Relaxed structures from a DFT study of an adlayer of NH3 on Si-terminated Mo5Si3(110)

They can include metastable forms and reference structures, such as a clean host or a free molecule. Learned potentials proposed many of the starting structures, and made any amorphous part.

A slab (H15Mo30N5Si24), relaxed in rev-vdW-DF2 with the first 21 atoms held:
74
Lattice="10.0396 0 0 -0.743 10.012 0 0 0 22.5" pbc="T T F"
Si 9.141 0.834 6
Si 7.344 2.503 6
Si 5.547 4.172 6
Si 3.75 5.84 6
Si 1.953 7.509 6
Si 0.156 9.178 6
Mo 6.842 0.161 7.01
Mo 1.4 1.508 7.01
Mo 3.248 3.498 7.01
Mo 7.846 4.845 7.01
Mo -0.346 6.835 7.01
Mo 4.251 8.183 7.01
Si 4.121 0.834 7.129
Si 0.527 4.172 7.129
Si 6.973 7.509 7.129
Mo 8.93 2.409 8.058
Mo 5.758 2.597 8.058
Mo 5.335 5.746 8.058
Mo 2.164 5.935 8.058
Mo 1.741 9.083 8.058
Mo 8.61 9.272 8.058
Mo 5.012 0.022 9.421
Si 0.771 0.825 9.357
Si 7.458 0.835 9.389
Mo 3.244 1.663 9.421
Mo 1.419 3.357 9.437
Si 3.874 4.162 9.389
Si 7.208 4.159 9.367
Mo -0.354 4.997 9.435
Mo 7.861 6.692 9.436
Si 0.272 7.502 9.39
Si 3.617 7.504 9.356
Mo 6.094 8.339 9.437
Mo 8.944 2.433 10.72
Mo 5.357 5.762 10.72
Mo 2.128 5.927 10.745
Mo 1.75 9.091 10.726
Mo 8.603 9.238 10.746
Mo 5.75 2.588 10.78
Mo 1.416 1.517 11.658
Mo 7.866 4.868 11.676
Mo 4.259 8.203 11.657
Si 4.113 0.83 11.775
Si 0.53 4.164 11.817
Si 6.959 7.513 11.814
Mo 6.855 0.191 11.878
Mo 3.274 3.516 11.88
Mo -0.321 6.865 11.868
Si 9.189 0.887 12.728
Si 3.801 5.894 12.725
Si 7.381 2.589 12.779
Si 5.626 4.211 12.775
Si 2.024 7.587 12.799
Si 0.231 9.253 12.793
N 2.91 3.008 14.128
N 9.31 6.493 14.129
N 5.614 9.816 14.128
H 2.554 2.044 14.2
H 4.678 9.39 14.196
H 9.199 5.49 14.321
H 8.437 6.965 14.389
H 2.216 3.645 14.537
H 6.352 0.705 14.632
H 3.802 3.075 14.642
H 6.296 9.177 14.553
H 0.047 6.878 14.686
N 9.441 1.304 14.778
H 9.801 2.268 14.8
N 4.217 6.182 14.767
H 5.162 6.591 14.779
H 0.135 0.66 15.114
H 3.536 6.881 15.101
H 8.603 1.261 15.373
H 4.221 5.346 15.367

A slab (H15Mo30N5Si24), relaxed in rev-vdW-DF2 with the first 21 atoms held:
74
Lattice="10.0396 0 0 -0.743 10.012 0 0 0 22.5" pbc="T T F"
Si 9.141 0.834 6
Si 7.344 2.503 6
Si 5.547 4.172 6
Si 3.75 5.84 6
Si 1.953 7.509 6
Si 0.156 9.178 6
Mo 6.842 0.161 7.01
Mo 1.4 1.508 7.01
Mo 3.248 3.498 7.01
Mo 7.846 4.845 7.01
Mo -0.346 6.835 7.01
Mo 4.251 8.183 7.01
Si 4.121 0.834 7.129
Si 0.527 4.172 7.129
Si 6.973 7.509 7.129
Mo 8.93 2.409 8.058
Mo 5.758 2.597 8.058
Mo 5.335 5.746 8.058
Mo 2.164 5.935 8.058
Mo 1.741 9.083 8.058
Mo 8.61 9.272 8.058
Mo 5.004 0.01 9.425
Si 0.779 0.821 9.357
Si 7.469 0.834 9.367
Mo 3.235 1.66 9.424
Mo 1.416 3.358 9.431
Si 3.857 4.178 9.386
Si 7.214 4.174 9.36
Mo -0.351 4.997 9.434
Mo 7.859 6.692 9.437
Si 0.276 7.498 9.388
Si 3.633 7.507 9.387
Mo 6.085 8.329 9.431
Mo 8.954 2.435 10.729
Mo 5.729 2.59 10.72
Mo 5.32 5.794 10.732
Mo 1.778 9.069 10.726
Mo 8.618 9.226 10.729
Mo 2.146 5.917 10.756
Mo 6.892 0.202 11.705
Mo 1.383 1.493 11.665
Mo 7.839 4.833 11.678
Si 4.121 0.84 11.782
Si 0.522 4.16 11.814
Si 6.967 7.512 11.809
Mo 4.266 8.239 11.846
Mo 3.255 3.494 11.869
Mo -0.344 6.824 11.855
Si 9.156 0.832 12.731
Si 5.573 4.244 12.716
Si 7.323 2.521 12.754
Si 3.697 5.868 12.795
Si 1.955 7.518 12.792
Si 0.25 9.231 12.778
N 2.898 2.97 14.107
N 9.297 6.511 14.134
N 4.562 8.668 14.12
H 2.073 2.357 14.176
H 9.112 5.516 14.312
H 5.553 8.857 14.311
H 8.468 7.056 14.397
H 4.021 9.503 14.369
H 3.698 2.454 14.493
H 2.733 3.833 14.646
H 0.068 6.828 14.684
H 4.229 7.868 14.68
N 9.262 1.068 14.795
N 5.795 4.584 14.787
H 6.299 5.479 14.83
H 9.476 2.054 14.996
H -0.009 0.466 15.127
H 8.373 0.824 15.248
H 6.413 3.844 15.154
H 4.928 4.671 15.337

A slab (H15Mo30N5Si24), relaxed in rev-vdW-DF2 with the first 21 atoms held:
74
Lattice="10.0396 0 0 -0.743 10.012 0 0 0 22.5" pbc="T T F"
Si 9.141 0.834 6
Si 7.344 2.503 6
Si 5.547 4.172 6
Si 3.75 5.84 6
Si 1.953 7.509 6
Si 0.156 9.178 6
Mo 6.842 0.161 7.01
Mo 1.4 1.508 7.01
Mo 3.248 3.498 7.01
Mo 7.846 4.845 7.01
Mo -0.346 6.835 7.01
Mo 4.251 8.183 7.01
Si 4.121 0.834 7.129
Si 0.527 4.172 7.129
Si 6.973 7.509 7.129
Mo 8.93 2.409 8.058
Mo 5.758 2.597 8.058
Mo 5.335 5.746 8.058
Mo 2.164 5.935 8.058
Mo 1.741 9.083 8.058
Mo 8.61 9.272 8.058
Mo 5.008 0.017 9.436
Si 0.782 0.832 9.387
Si 7.464 0.823 9.388
Mo 3.234 1.654 9.431
Mo 1.41 3.347 9.426
Si 3.875 4.171 9.367
Si 7.225 4.158 9.357
Mo -0.359 4.997 9.425
Mo 7.862 6.695 9.43
Si 0.263 7.516 9.386
Si 3.62 7.511 9.36
Mo 6.094 8.335 9.433
Mo 8.967 2.394 10.726
Mo 5.766 2.551 10.73
Mo 5.359 5.772 10.728
Mo 2.134 5.926 10.721
Mo 1.726 9.131 10.732
Mo 8.592 9.254 10.756
Mo 3.296 3.538 11.704
Mo 7.828 4.829 11.666
Mo 4.244 8.169 11.679
Si 4.117 0.837 11.808
Mo 1.415 1.562 11.847
Si 0.526 4.176 11.784
Si 6.967 7.498 11.813
Mo 6.845 0.148 11.855
Mo -0.341 6.83 11.868
Si 5.562 4.169 12.729
Si 1.977 7.579 12.717
Si 9.144 0.843 12.793
Si 7.44 2.555 12.777
Si 3.731 5.857 12.754
Si 0.103 9.204 12.795
N 1.723 1.978 14.122
N 9.334 6.31 14.106
N 5.705 9.844 14.133
H 8.503 5.705 14.173
H 2.726 2.076 14.318
H 5.527 8.848 14.312
H 5.616 0.371 14.397
H 1.262 2.862 14.362
H 0.088 5.786 14.495
H 9.175 7.174 14.644
H 7.257 0.155 14.684
H 1.317 1.214 14.684
N 5.65 4.371 14.796
N 2.191 7.899 14.79
H 2.729 8.774 14.847
H 5.859 5.353 15.02
H 6.416 3.764 15.127
H 4.756 4.116 15.234
H 2.775 7.135 15.163
H 1.319 8.016 15.326

A slab (H18Mo30N6Si24), relaxed in rev-vdW-DF2 with the first 21 atoms held:
78
Lattice="10.0396 0 0 -0.743 10.012 0 0 0 22.5" pbc="T T F"
Si 9.141 0.834 6
Si 7.344 2.503 6
Si 5.547 4.172 6
Si 3.75 5.84 6
Si 1.953 7.509 6
Si 0.156 9.178 6
Mo 6.842 0.161 7.01
Mo 1.4 1.508 7.01
Mo 3.248 3.498 7.01
Mo 7.846 4.845 7.01
Mo -0.346 6.835 7.01
Mo 4.251 8.183 7.01
Si 4.121 0.834 7.129
Si 0.527 4.172 7.129
Si 6.973 7.509 7.129
Mo 8.93 2.409 8.058
Mo 5.758 2.597 8.058
Mo 5.335 5.746 8.058
Mo 2.164 5.935 8.058
Mo 1.741 9.083 8.058
Mo 8.61 9.272 8.058
Mo 5.011 0.016 9.427
Si 0.763 0.827 9.362
Si 7.466 0.824 9.388
Mo 3.244 1.66 9.432
Mo 1.417 3.354 9.427
Si 3.872 4.161 9.388
Si 7.209 4.165 9.362
Mo -0.351 4.997 9.432
Mo 7.862 6.691 9.427
Si 0.278 7.499 9.388
Si 3.615 7.502 9.361
Mo 6.095 8.335 9.433
Mo 8.95 2.418 10.729
Mo 5.726 2.582 10.745
Mo 5.356 5.755 10.729
Mo 2.132 5.919 10.745
Mo 1.762 9.093 10.729
Mo 8.577 9.256 10.745
Mo 1.416 1.524 11.664
Mo 7.861 4.861 11.664
Mo 4.267 8.199 11.664
Si 4.107 0.833 11.804
Si 0.514 4.17 11.804
Si 6.959 7.507 11.805
Mo 6.848 0.198 11.877
Mo 3.254 3.534 11.877
Mo -0.34 6.872 11.877
Si 7.415 2.557 12.733
Si 3.821 5.893 12.733
Si 0.226 9.23 12.733
Si 9.217 0.839 12.775
Si 5.623 4.175 12.775
Si 2.029 7.514 12.775
N 2.784 3.14 14.124
N 9.234 6.473 14.123
N 5.633 9.818 14.123
H 2.219 2.283 14.2
H 8.68 5.609 14.2
H 5.064 8.963 14.2
H 5.822 0.581 14.511
H 2.228 3.913 14.513
H 8.669 7.239 14.512
H 3.658 3.028 14.661
H 0.071 6.372 14.66
H 6.506 9.704 14.661
N 7.862 2.806 14.795
H 8.829 3.16 14.811
N 4.271 6.146 14.788
H 5.234 6.512 14.799
N 0.67 9.481 14.792
H 1.634 9.843 14.809
H 0.76 0.191 15.134
H 7.214 3.533 15.137
H 3.617 6.865 15.134
H 7.822 1.968 15.392
H 4.244 5.306 15.383
H 0.636 8.642 15.388
